Relaxed structures from a DFT study of an adatom of Au on free-standing monolayer MoS2 (2H) under 4% biaxial tension

They can include metastable forms and reference structures, such as a clean host or a free molecule. Learned potentials proposed many of the starting structures, and made any amorphous part.

A slab (AuMo36S72, charge +2, net moment 1 μB), relaxed in r2SCAN+rVV10:
109
Lattice="19.7951 0 0 -9.8976 17.1431 0 0 0 19" pbc="T T F"
S 0.011 1.912 6.916
S 3.304 1.907 6.918
S 6.599 1.906 6.912
S 9.896 1.905 6.911
S 13.192 1.906 6.916
S 16.485 1.913 6.915
S -1.65 4.757 6.915
S 1.653 4.763 6.913
S 4.951 4.761 6.912
S 8.247 4.76 6.91
S 11.544 4.761 6.91
S 14.842 4.763 6.912
S -3.301 7.616 6.911
S 0.001 7.616 6.911
S 3.301 7.618 6.911
S 6.599 7.616 6.911
S 9.896 7.616 6.91
S 13.194 7.617 6.91
S -4.952 10.476 6.911
S -1.65 10.476 6.911
S 1.652 10.476 6.911
S 4.949 10.472 6.912
S 8.248 10.471 6.916
S 11.547 10.471 6.912
S -6.602 13.336 6.916
S -3.3 13.335 6.911
S 0.002 13.335 6.911
S 3.303 13.335 6.915
S 6.596 13.319 6.914
S 9.9 13.319 6.915
S -8.236 16.195 6.916
S -4.946 16.193 6.914
S -1.65 16.192 6.911
S 1.647 16.192 6.912
S 4.937 16.195 6.916
S 8.249 16.19 6.957
Mo 0.04 0.022 8.442
Mo 3.31 0.001 8.437
Mo 6.601 0.002 8.429
Mo 9.895 0.002 8.429
Mo 13.187 0 8.435
Mo 16.457 0.023 8.439
Mo -1.65 2.855 8.435
Mo 1.656 2.866 8.437
Mo 4.954 2.86 8.431
Mo 8.248 2.857 8.428
Mo 11.542 2.859 8.43
Mo 14.839 2.865 8.435
Mo 0.002 5.713 8.429
Mo 3.303 5.715 8.429
Mo 6.599 5.713 8.427
Mo 9.896 5.712 8.427
Mo 13.192 5.714 8.428
Mo 16.493 5.713 8.428
Mo -1.65 8.569 8.426
Mo 1.651 8.57 8.427
Mo 4.95 8.568 8.428
Mo 8.247 8.565 8.429
Mo 11.545 8.567 8.428
Mo 14.844 8.57 8.427
Mo -3.3 11.429 8.426
Mo 0.001 11.429 8.426
Mo 3.301 11.427 8.429
Mo 6.594 11.419 8.435
Mo 9.902 11.418 8.435
Mo 13.195 11.427 8.429
Mo 8.248 14.239 8.438
Mo -8.25 14.287 8.435
Mo -4.948 14.287 8.429
Mo -1.649 14.287 8.427
Mo 1.649 14.288 8.429
Mo 4.95 14.286 8.433
S 6.602 1.906 9.946
S 9.894 1.906 9.946
S 13.187 1.91 9.949
S -1.65 4.763 9.946
S 1.654 4.771 9.948
S 4.952 4.764 9.946
S 8.248 4.761 9.944
S 11.543 4.763 9.945
S 14.841 4.769 9.947
S -3.3 7.618 9.942
S 0 7.619 9.943
S 3.3 7.619 9.944
S 6.598 7.615 9.945
S 9.897 7.614 9.945
S 13.195 7.618 9.944
S -4.949 10.475 9.943
S -1.65 10.476 9.941
S 1.65 10.476 9.943
S 4.944 10.468 9.948
S 8.248 10.464 9.949
S 11.552 10.467 9.948
S -6.598 13.332 9.946
S -3.299 13.333 9.943
S 0 13.333 9.943
S 3.299 13.332 9.946
S -4.939 16.19 9.949
S -1.649 16.191 9.945
S 1.641 16.19 9.948
S 8.248 16.188 9.875
S 0.012 1.92 9.955
S 3.31 1.91 9.951
S 16.483 1.919 9.953
S 6.593 13.315 9.953
S 9.903 13.314 9.953
S -8.229 16.193 9.955
S 4.932 16.194 9.953
Au 8.242 16.171 12.09

A slab (AuMo36S72, charge +1), relaxed in r2SCAN+rVV10:
109
Lattice="19.7951 0 0 -9.8976 17.1431 0 0 0 19" pbc="T T F"
S 0.011 1.918 6.919
S 3.306 1.909 6.926
S 6.602 1.907 6.923
S 9.896 1.907 6.924
S 13.191 1.908 6.929
S 16.485 1.918 6.921
S -1.649 4.763 6.925
S 1.655 4.767 6.923
S 4.953 4.763 6.923
S 8.249 4.762 6.924
S 11.545 4.763 6.925
S 14.842 4.767 6.925
S -3.299 7.62 6.923
S 0.001 7.62 6.922
S 3.301 7.619 6.924
S 6.6 7.616 6.925
S 9.897 7.616 6.925
S 13.196 7.618 6.924
S -4.948 10.475 6.923
S -1.649 10.476 6.923
S 1.651 10.476 6.924
S 4.948 10.47 6.926
S 8.248 10.469 6.93
S 11.549 10.47 6.925
S -6.597 13.332 6.925
S -3.298 13.334 6.922
S 0.001 13.334 6.923
S 3.299 13.333 6.927
S 6.592 13.317 6.922
S 9.904 13.316 6.921
S -8.23 16.193 6.919
S -4.941 16.192 6.923
S -1.648 16.192 6.923
S 1.644 16.192 6.925
S 4.932 16.193 6.922
S 8.248 16.19 6.946
Mo 0.039 0.022 8.439
Mo 3.311 0 8.444
Mo 6.602 0.002 8.441
Mo 9.895 0.002 8.443
Mo 13.186 0 8.447
Mo 16.458 0.022 8.441
Mo -1.649 2.858 8.442
Mo 1.656 2.867 8.444
Mo 4.954 2.86 8.443
Mo 8.249 2.858 8.443
Mo 11.543 2.86 8.445
Mo 14.842 2.867 8.446
Mo -3.301 5.716 8.442
Mo 0.003 5.716 8.441
Mo 3.303 5.716 8.442
Mo 6.6 5.714 8.444
Mo 9.897 5.714 8.444
Mo 13.194 5.716 8.444
Mo -4.949 8.571 8.442
Mo -1.649 8.571 8.441
Mo 1.651 8.571 8.442
Mo 4.95 8.567 8.444
Mo 8.249 8.566 8.446
Mo 11.548 8.568 8.444
Mo -6.597 11.426 8.442
Mo -3.299 11.429 8.441
Mo 0.001 11.429 8.442
Mo 3.299 11.426 8.444
Mo 6.593 11.419 8.448
Mo 9.904 11.419 8.447
Mo 8.249 14.242 8.441
Mo -8.246 14.285 8.442
Mo -4.945 14.286 8.441
Mo -1.649 14.286 8.441
Mo 1.647 14.287 8.444
Mo 4.949 14.285 8.444
S 8.249 16.191 9.861
S 0.012 1.916 9.958
S 3.308 1.909 9.96
S 6.602 1.906 9.961
S 9.895 1.906 9.963
S 13.189 1.91 9.963
S 16.487 1.917 9.96
S -1.649 4.765 9.959
S 1.654 4.77 9.961
S 4.952 4.763 9.962
S 8.248 4.761 9.962
S 11.545 4.764 9.964
S 14.843 4.771 9.962
S -3.298 7.621 9.96
S 0.001 7.62 9.96
S 3.3 7.618 9.962
S 6.599 7.615 9.964
S 9.899 7.615 9.964
S 13.198 7.619 9.962
S -4.947 10.476 9.96
S -1.649 10.476 9.959
S 1.648 10.475 9.961
S 4.944 10.468 9.964
S 8.249 10.466 9.964
S 11.554 10.468 9.963
S -6.595 13.332 9.959
S -3.297 13.333 9.96
S -0.001 13.333 9.961
S 3.297 13.332 9.961
S 6.595 13.319 9.961
S 9.904 13.319 9.96
S -8.232 16.194 9.958
S -4.938 16.19 9.96
S -1.65 16.191 9.961
S 1.64 16.19 9.963
S 4.935 16.194 9.961
Au 8.244 16.187 12.081

A slab (AuMo36S72, charge +1), relaxed in r2SCAN+rVV10:
109
Lattice="19.7951 0 0 -9.8976 17.1431 0 0 0 19" pbc="T T F"
S 0.015 1.913 7.096
S 3.305 1.908 7.101
S 6.6 1.907 7.098
S 9.894 1.909 7.099
S 13.19 1.917 7.104
S 16.482 1.924 7.112
S -1.647 4.77 7.1
S 1.656 4.764 7.101
S 4.952 4.763 7.1
S 8.247 4.764 7.101
S 11.542 4.765 7.106
S 14.835 4.765 7.109
S -3.301 7.618 7.101
S 0.002 7.621 7.097
S 3.302 7.618 7.098
S 6.6 7.617 7.101
S 9.896 7.617 7.103
S 13.193 7.62 7.103
S -4.95 10.475 7.098
S -1.649 10.476 7.094
S 1.652 10.475 7.094
S 4.951 10.47 7.099
S 8.249 10.47 7.105
S 11.547 10.472 7.103
S -6.599 13.332 7.101
S -3.299 13.333 7.095
S 0.001 13.333 7.092
S 3.301 13.33 7.094
S 6.605 13.32 7.104
S 9.896 13.321 7.109
S -8.239 16.188 7.1
S -4.945 16.191 7.097
S -1.649 16.193 7.094
S 1.648 16.194 7.094
S 4.94 16.184 7.086
S 8.258 16.167 7.111
Mo 0.017 0.006 8.617
Mo 3.306 -0.001 8.618
Mo 6.601 0.001 8.615
Mo 9.896 0.001 8.614
Mo 13.195 0 8.614
Mo -1.635 2.868 8.617
Mo 1.66 2.862 8.624
Mo 4.953 2.859 8.618
Mo 8.246 2.858 8.618
Mo 11.538 2.859 8.623
Mo 14.821 2.874 8.638
Mo -3.3 5.716 8.622
Mo 0.003 5.72 8.618
Mo 3.304 5.717 8.618
Mo 6.599 5.714 8.62
Mo 9.894 5.715 8.623
Mo 13.191 5.721 8.625
Mo -4.95 8.572 8.619
Mo -1.648 8.573 8.615
Mo 1.652 8.572 8.614
Mo 4.949 8.568 8.618
Mo 8.247 8.567 8.623
Mo 11.546 8.57 8.622
Mo -6.598 11.427 8.619
Mo -3.298 11.429 8.613
Mo 0.002 11.429 8.611
Mo 3.3 11.426 8.614
Mo 6.596 11.419 8.623
Mo 9.901 11.419 8.625
Mo -8.245 14.283 8.622
Mo -4.946 14.285 8.615
Mo -1.648 14.286 8.611
Mo 1.65 14.286 8.61
Mo 4.947 14.282 8.614
Mo 8.25 14.254 8.638
Mo 6.587 17.135 8.59
S 0.007 1.908 10.129
S 3.31 1.904 10.136
S 6.6 1.904 10.136
S 9.889 1.902 10.137
S 13.177 1.902 10.138
S 16.513 1.907 10.118
S -1.642 4.771 10.135
S 1.655 4.771 10.136
S 4.951 4.763 10.138
S 8.245 4.761 10.139
S 11.539 4.765 10.142
S 14.837 4.782 10.143
S -3.297 7.624 10.136
S 0.003 7.625 10.134
S 3.3 7.62 10.135
S 6.597 7.616 10.139
S 9.896 7.618 10.142
S 13.195 7.626 10.141
S -4.945 10.478 10.135
S -1.647 10.478 10.131
S 1.649 10.477 10.131
S 4.943 10.469 10.136
S 8.247 10.467 10.142
S 11.553 10.471 10.14
S -6.592 13.332 10.136
S -3.295 13.333 10.131
S 0.002 13.334 10.129
S 3.296 13.331 10.13
S 6.587 13.316 10.138
S 9.91 13.315 10.143
S -8.236 16.191 10.135
S -4.941 16.189 10.134
S -1.648 16.189 10.131
S 1.647 16.188 10.13
S 4.947 16.189 10.123
S 8.259 16.202 10.118
Au 17.453 0.552 11.914

A slab (AuMo36S72, charge +1), relaxed in r2SCAN+rVV10:
109
Lattice="19.7951 0 0 -9.8976 17.1431 0 0 0 19" pbc="T T F"
S 3.313 1.908 7.228
S 6.605 1.907 7.223
S 9.9 1.905 7.222
S 13.193 1.908 7.225
S 16.486 1.911 7.23
S -1.657 4.765 7.224
S 1.657 4.764 7.222
S 4.957 4.763 7.22
S 8.252 4.762 7.22
S 11.546 4.762 7.221
S 14.84 4.764 7.224
S -3.301 7.623 7.222
S 0 7.62 7.222
S 3.301 7.622 7.218
S 6.601 7.618 7.219
S 9.899 7.616 7.221
S 13.195 7.619 7.223
S -4.948 10.474 7.225
S -1.65 10.478 7.226
S 1.648 10.478 7.224
S 4.947 10.474 7.221
S 8.25 10.47 7.224
S 11.546 10.47 7.227
S -6.599 13.326 7.231
S -3.299 13.333 7.229
S 0 13.333 7.227
S 3.299 13.334 7.226
S 6.599 13.326 7.227
S 9.898 13.319 7.233
S -4.943 16.193 7.229
S -1.645 16.189 7.224
S 1.648 16.19 7.224
S 4.946 16.195 7.228
S 0.001 1.903 7.259
S -8.248 16.188 7.263
S 8.251 16.191 7.261
Mo 6.608 0.001 8.743
Mo 9.899 0.001 8.742
Mo 13.19 0.002 8.743
Mo 4.961 2.862 8.745
Mo 8.253 2.859 8.74
Mo 11.545 2.859 8.742
Mo 14.837 2.863 8.748
Mo -3.305 5.722 8.741
Mo 0.001 5.717 8.739
Mo 3.307 5.721 8.737
Mo 6.604 5.715 8.738
Mo 9.898 5.713 8.74
Mo 13.193 5.716 8.742
Mo -1.651 8.572 8.742
Mo 1.651 8.572 8.74
Mo 4.951 8.57 8.738
Mo 8.249 8.566 8.74
Mo 11.546 8.566 8.743
Mo 14.845 8.57 8.742
Mo -3.299 11.427 8.746
Mo 0 11.429 8.745
Mo 3.299 11.427 8.742
Mo 6.596 11.42 8.742
Mo 9.897 11.415 8.75
Mo 13.199 11.419 8.746
Mo -4.946 14.284 8.747
Mo -1.648 14.286 8.746
Mo 1.649 14.286 8.744
Mo 4.947 14.284 8.744
Mo 0.001 -0.001 8.765
Mo 3.324 0.008 8.757
Mo 16.475 0.009 8.756
Mo 1.672 2.874 8.752
Mo 18.126 2.875 8.755
Mo 8.244 14.261 8.756
Mo 11.551 14.258 8.759
S 3.318 1.916 10.263
S 6.611 1.908 10.261
S 9.899 1.906 10.26
S 13.187 1.908 10.262
S 16.48 1.916 10.265
S 0.003 1.99 10.281
S -1.66 4.784 10.261
S 1.663 4.784 10.259
S 4.958 4.77 10.257
S 8.251 4.763 10.258
S 11.545 4.763 10.26
S 14.839 4.771 10.261
S -3.302 7.623 10.26
S 0.001 7.621 10.258
S 3.303 7.622 10.256
S 6.6 7.617 10.257
S 9.897 7.614 10.26
S 13.195 7.617 10.261
S -4.947 10.47 10.263
S -1.649 10.475 10.263
S 1.65 10.475 10.261
S 4.947 10.47 10.259
S 8.244 10.463 10.262
S 11.549 10.463 10.264
S -6.585 13.312 10.267
S -3.296 13.332 10.265
S 0.001 13.333 10.264
S 3.298 13.332 10.262
S 6.586 13.312 10.264
S 9.896 13.312 10.267
S -8.176 16.148 10.285
S -4.924 16.19 10.265
S -1.643 16.192 10.262
S 1.646 16.191 10.262
S 4.928 16.19 10.264
S 8.181 16.15 10.284
Au 0.028 0.013 11.782

A slab (AuMo36S72, charge +1, net moment 2 μB), relaxed in r2SCAN+rVV10:
109
Lattice="19.7951 0 0 -9.8976 17.1431 0 0 0 19" pbc="T T F"
S 0.001 1.905 7.132
S 3.306 1.908 7.109
S 6.602 1.906 7.102
S 9.899 1.905 7.1
S 13.196 1.906 7.102
S 16.492 1.908 7.109
S -1.652 4.762 7.105
S 1.655 4.762 7.106
S 4.952 4.763 7.102
S 8.25 4.762 7.099
S 11.548 4.762 7.099
S 14.846 4.763 7.102
S -3.298 7.62 7.1
S 0.001 7.617 7.101
S 3.301 7.62 7.1
S 6.6 7.619 7.1
S 9.899 7.618 7.099
S 13.198 7.619 7.1
S -4.947 10.475 7.1
S -1.648 10.476 7.099
S 1.651 10.476 7.099
S 4.95 10.475 7.1
S 8.249 10.474 7.102
S 11.549 10.474 7.102
S -6.598 13.33 7.105
S -3.299 13.334 7.101
S 0.001 13.333 7.099
S 3.302 13.334 7.101
S 6.601 13.33 7.105
S 9.899 13.327 7.109
S -8.246 16.19 7.132
S -4.945 16.193 7.105
S -1.647 16.19 7.1
S 1.65 16.19 7.1
S 4.948 16.193 7.105
S 8.249 16.191 7.132
Mo 0.001 0 8.638
Mo 3.316 0.006 8.626
Mo 6.605 0 8.619
Mo 9.899 0 8.616
Mo 13.193 0 8.619
Mo 16.482 0.006 8.626
Mo 1.664 2.867 8.627
Mo 4.956 2.86 8.621
Mo 8.251 2.858 8.617
Mo 11.546 2.858 8.617
Mo 14.841 2.86 8.621
Mo 18.133 2.867 8.626
Mo -3.301 5.718 8.619
Mo 0.001 5.715 8.621
Mo 3.303 5.719 8.619
Mo 6.602 5.715 8.617
Mo 9.899 5.714 8.616
Mo 13.196 5.715 8.617
Mo -4.947 8.571 8.616
Mo -1.649 8.572 8.616
Mo 1.651 8.572 8.616
Mo 4.95 8.571 8.616
Mo 8.249 8.569 8.617
Mo 11.549 8.569 8.616
Mo -6.595 11.424 8.619
Mo -3.297 11.428 8.616
Mo 0.001 11.428 8.615
Mo 3.3 11.428 8.616
Mo 6.598 11.424 8.619
Mo 9.899 11.421 8.621
Mo -4.946 14.285 8.62
Mo -1.647 14.285 8.616
Mo 1.65 14.285 8.616
Mo 4.949 14.285 8.62
Mo 8.247 14.269 8.626
Mo 11.551 14.269 8.626
S 3.314 1.912 10.144
S 6.606 1.906 10.135
S 9.899 1.905 10.133
S 13.191 1.906 10.135
S 16.483 1.913 10.144
S -1.653 4.773 10.139
S 1.655 4.773 10.139
S 4.955 4.767 10.135
S 8.251 4.763 10.133
S 11.547 4.763 10.132
S 14.843 4.767 10.135
S -3.299 7.622 10.134
S 0.001 7.622 10.133
S 3.302 7.623 10.134
S 6.6 7.619 10.133
S 9.899 7.617 10.132
S 13.198 7.619 10.133
S -4.945 10.473 10.133
S -1.648 10.477 10.132
S 1.65 10.477 10.132
S 4.948 10.474 10.134
S 8.247 10.47 10.135
S 11.55 10.47 10.135
S -6.589 13.324 10.139
S -3.295 13.332 10.133
S 0.001 13.333 10.131
S 3.298 13.332 10.133
S 6.592 13.324 10.139
S 9.899 13.317 10.143
S -4.935 16.189 10.139
S -1.645 16.19 10.133
S 1.647 16.19 10.133
S 4.938 16.189 10.139
S 0.001 1.941 10.166
S -8.215 16.172 10.166
S 8.218 16.172 10.166
Au 0.009 -0.001 11.901

A slab (AuMo36S72, net moment 1 μB), relaxed in r2SCAN+rVV10:
109
Lattice="19.7951 0 0 -9.8976 17.1431 0 0 0 19" pbc="T T F"
S 0 1.904 6.872
S 3.304 1.906 6.868
S 6.599 1.903 6.868
S 9.896 1.903 6.866
S 13.194 1.903 6.865
S 16.49 1.904 6.864
S -1.653 4.764 6.866
S 1.654 4.764 6.868
S 4.95 4.762 6.869
S 8.248 4.761 6.866
S 11.546 4.761 6.865
S 14.844 4.762 6.866
S -3.3 7.619 6.867
S -0.001 7.616 6.869
S 3.299 7.619 6.867
S 6.598 7.618 6.866
S 9.897 7.618 6.865
S 13.196 7.619 6.866
S -4.949 10.476 6.867
S -1.651 10.475 6.867
S 1.648 10.475 6.867
S 4.948 10.475 6.866
S 8.247 10.475 6.866
S 11.547 10.475 6.866
S -6.598 13.332 6.868
S -3.301 13.333 6.868
S -0.002 13.332 6.867
S 3.298 13.332 6.866
S 6.596 13.331 6.865
S 9.898 13.331 6.867
S -8.247 16.185 6.868
S -4.951 16.191 6.871
S -1.651 16.189 6.867
S 1.648 16.189 6.866
S 4.949 16.19 6.867
S 8.245 16.184 6.865
Mo 3.297 0 8.389
Mo 6.598 -0.001 8.387
Mo 9.897 -0.001 8.384
Mo 13.196 -0.001 8.384
Mo 16.496 -0.001 8.386
Mo 1.66 2.862 8.382
Mo 4.953 2.857 8.387
Mo 8.248 2.856 8.385
Mo 11.546 2.856 8.383
Mo 14.841 2.856 8.382
Mo 18.134 2.86 8.381
Mo 0 5.711 8.387
Mo 3.302 5.717 8.387
Mo 6.6 5.714 8.385
Mo 9.897 5.713 8.383
Mo 13.195 5.714 8.383
Mo 16.493 5.715 8.385
Mo -4.95 8.571 8.384
Mo -1.651 8.57 8.386
Mo 1.649 8.571 8.386
Mo 4.949 8.571 8.385
Mo 8.248 8.571 8.383
Mo 11.547 8.57 8.383
Mo -6.599 11.427 8.385
Mo -3.3 11.428 8.385
Mo -0.001 11.427 8.385
Mo 3.298 11.428 8.384
Mo 6.597 11.427 8.383
Mo 9.897 11.426 8.384
Mo -4.95 14.284 8.387
Mo -1.651 14.285 8.385
Mo 1.649 14.285 8.384
Mo 4.948 14.284 8.384
Mo 8.245 14.281 8.384
Mo 11.547 14.282 8.387
Mo 9.895 17.13 8.382
S -0.012 1.898 9.878
S 3.304 1.905 9.908
S 6.601 1.904 9.905
S 9.898 1.903 9.902
S 13.194 1.903 9.902
S 16.491 1.906 9.905
S -1.654 4.762 9.906
S 1.653 4.765 9.907
S 4.952 4.763 9.904
S 8.249 4.761 9.903
S 11.546 4.761 9.901
S 14.843 4.761 9.902
S -3.301 7.619 9.903
S -0.001 7.617 9.904
S 3.3 7.621 9.904
S 6.599 7.619 9.902
S 9.897 7.618 9.901
S 13.195 7.618 9.902
S -4.949 10.475 9.903
S -1.65 10.475 9.903
S 1.649 10.476 9.903
S 4.948 10.476 9.902
S 8.247 10.474 9.902
S 11.546 10.474 9.902
S -6.598 13.33 9.905
S -3.299 13.332 9.904
S 0 13.332 9.902
S 3.298 13.332 9.902
S 6.596 13.33 9.902
S 9.896 13.329 9.903
S -8.25 16.186 9.907
S -4.95 16.19 9.905
S -1.65 16.189 9.903
S 1.649 16.189 9.902
S 4.948 16.19 9.902
S 8.246 16.185 9.905
Au -0.395 1.691 12.136

A slab (AuMo36S72, net moment 1 μB), relaxed in r2SCAN+rVV10:
109
Lattice="19.7951 0 0 -9.8976 17.1431 0 0 0 19" pbc="T T F"
S 0.008 1.909 6.86
S 3.305 1.907 6.864
S 6.603 1.905 6.864
S 9.9 1.905 6.864
S 13.198 1.907 6.864
S 16.495 1.909 6.861
S -1.646 4.762 6.864
S 1.654 4.765 6.863
S 4.953 4.763 6.864
S 8.251 4.762 6.864
S 11.55 4.763 6.864
S 14.848 4.764 6.864
S -3.296 7.62 6.864
S 0.003 7.62 6.864
S 3.302 7.62 6.864
S 6.601 7.619 6.864
S 9.901 7.619 6.864
S 13.2 7.62 6.864
S -4.946 10.477 6.864
S -1.647 10.477 6.865
S 1.652 10.477 6.864
S 4.95 10.475 6.863
S 8.251 10.474 6.863
S 11.551 10.475 6.864
S -6.596 13.334 6.865
S -3.296 13.334 6.864
S 0.003 13.333 6.864
S 3.302 13.334 6.865
S 6.598 13.328 6.86
S 9.903 13.329 6.86
S -8.239 16.193 6.861
S -4.943 16.191 6.863
S -1.647 16.19 6.864
S 1.65 16.19 6.863
S 4.945 16.192 6.86
S 8.251 16.192 6.863
Mo 0.013 0.007 8.374
Mo 3.307 0.001 8.381
Mo 6.603 0 8.382
Mo 9.9 0 8.382
Mo 13.195 0.001 8.38
Mo 16.488 0.005 8.375
Mo -1.646 2.856 8.381
Mo 1.656 2.862 8.381
Mo 4.954 2.859 8.382
Mo 8.251 2.858 8.382
Mo 11.549 2.858 8.382
Mo 14.847 2.86 8.381
Mo -3.297 5.715 8.382
Mo 0.004 5.715 8.382
Mo 3.303 5.716 8.382
Mo 6.602 5.715 8.382
Mo 9.901 5.715 8.382
Mo 13.199 5.715 8.382
Mo -4.946 8.572 8.382
Mo -1.647 8.572 8.382
Mo 1.652 8.572 8.382
Mo 4.951 8.571 8.382
Mo 8.251 8.571 8.382
Mo 11.551 8.571 8.382
Mo -6.596 11.429 8.382
Mo -3.296 11.429 8.382
Mo 0.003 11.429 8.382
Mo 3.302 11.429 8.382
Mo 6.6 11.425 8.38
Mo 9.902 11.426 8.381
Mo -8.246 14.288 8.381
Mo -4.945 14.287 8.382
Mo -1.647 14.286 8.382
Mo 1.652 14.286 8.382
Mo 4.953 14.287 8.381
Mo 8.249 14.275 8.374
S 0.007 1.909 9.9
S 3.305 1.907 9.899
S 6.602 1.906 9.9
S 9.9 1.905 9.9
S 13.198 1.906 9.899
S 16.497 1.906 9.9
S -1.646 4.761 9.899
S 1.654 4.764 9.9
S 4.953 4.763 9.9
S 8.251 4.762 9.9
S 11.55 4.763 9.9
S 14.849 4.763 9.9
S -3.296 7.619 9.9
S 0.003 7.619 9.9
S 3.302 7.62 9.9
S 6.601 7.619 9.9
S 9.901 7.619 9.9
S 13.2 7.62 9.9
S -4.946 10.477 9.9
S -1.647 10.477 9.9
S 1.653 10.477 9.9
S 4.951 10.475 9.9
S 8.251 10.475 9.899
S 11.551 10.476 9.9
S -6.597 13.335 9.899
S -3.296 13.334 9.9
S 0.003 13.334 9.9
S 3.303 13.334 9.9
S 6.602 13.331 9.9
S 9.9 13.331 9.9
S -8.241 16.193 9.9
S -4.943 16.191 9.9
S -1.646 16.191 9.9
S 1.651 16.191 9.9
S 4.949 16.193 9.9
S 8.243 16.186 9.869
Au 7.958 15.999 12.14

A slab (AuMo36S72, net moment 1 μB), relaxed in r2SCAN+rVV10:
109
Lattice="19.7951 0 0 -9.8976 17.1431 0 0 0 19" pbc="T T F"
S -0.009 1.896 6.86
S 3.296 1.898 6.858
S 6.592 1.895 6.861
S 9.888 1.895 6.861
S 13.185 1.895 6.86
S 16.48 1.896 6.857
S -1.662 4.757 6.858
S 1.645 4.757 6.858
S 4.942 4.754 6.861
S 8.24 4.753 6.861
S 11.537 4.753 6.861
S 14.835 4.754 6.861
S -3.309 7.612 6.861
S -0.009 7.609 6.862
S 3.291 7.612 6.861
S 6.59 7.611 6.861
S 9.889 7.61 6.861
S 13.187 7.61 6.861
S -4.957 10.467 6.861
S -1.659 10.467 6.862
S 1.64 10.467 6.862
S 4.939 10.467 6.861
S 8.239 10.466 6.861
S 11.539 10.466 6.861
S -6.606 13.322 6.861
S -3.308 13.324 6.862
S -0.009 13.324 6.862
S 3.29 13.324 6.862
S 6.587 13.322 6.86
S 9.889 13.321 6.86
S -8.255 16.176 6.857
S -4.958 16.182 6.862
S -1.659 16.181 6.862
S 1.64 16.181 6.862
S 4.94 16.181 6.862
S 8.236 16.175 6.856
Mo 4.945 2.849 8.378
Mo 8.24 2.848 8.379
Mo 11.537 2.848 8.379
Mo 14.833 2.848 8.377
Mo 1.651 2.854 8.372
Mo 18.126 2.852 8.372
Mo -0.009 5.703 8.379
Mo 3.293 5.709 8.378
Mo 6.591 5.706 8.379
Mo 9.889 5.705 8.379
Mo 13.187 5.706 8.379
Mo 16.484 5.708 8.378
Mo -1.659 8.562 8.38
Mo 1.641 8.562 8.38
Mo 4.94 8.563 8.379
Mo 8.239 8.562 8.379
Mo 11.538 8.562 8.379
Mo 14.837 8.563 8.379
Mo -3.308 11.42 8.38
Mo -0.009 11.419 8.38
Mo 3.29 11.42 8.38
Mo 6.589 11.419 8.379
Mo 9.889 11.418 8.379
Mo 13.188 11.419 8.379
Mo -4.958 14.276 8.379
Mo -1.659 14.277 8.38
Mo 1.64 14.277 8.38
Mo 4.94 14.276 8.379
Mo 8.237 14.273 8.377
Mo 11.539 14.273 8.378
Mo -6.609 17.135 8.378
Mo -3.308 17.134 8.379
Mo -0.009 17.134 8.38
Mo 3.29 17.134 8.379
Mo 6.59 17.134 8.378
Mo 9.887 17.122 8.371
S -0.015 1.891 9.865
S 3.294 1.897 9.897
S 6.592 1.895 9.898
S 9.889 1.895 9.898
S 13.186 1.895 9.897
S 16.484 1.897 9.897
S -1.661 4.753 9.897
S 1.644 4.755 9.898
S 4.942 4.754 9.896
S 8.24 4.753 9.897
S 11.538 4.753 9.897
S 14.835 4.753 9.896
S -3.309 7.611 9.898
S -0.009 7.608 9.897
S 3.291 7.612 9.898
S 6.59 7.61 9.897
S 9.889 7.61 9.897
S 13.187 7.61 9.897
S -4.958 10.467 9.898
S -1.659 10.467 9.898
S 1.64 10.467 9.898
S 4.94 10.467 9.897
S 8.239 10.467 9.897
S 11.538 10.467 9.897
S -6.607 13.323 9.897
S -3.308 13.324 9.898
S -0.009 13.324 9.898
S 3.29 13.324 9.897
S 6.588 13.323 9.897
S 9.888 13.322 9.896
S -8.258 16.179 9.897
S -4.959 16.182 9.896
S -1.659 16.181 9.897
S 1.641 16.181 9.897
S 4.941 16.182 9.897
S 8.239 16.178 9.897
Au -0.241 1.72 12.144
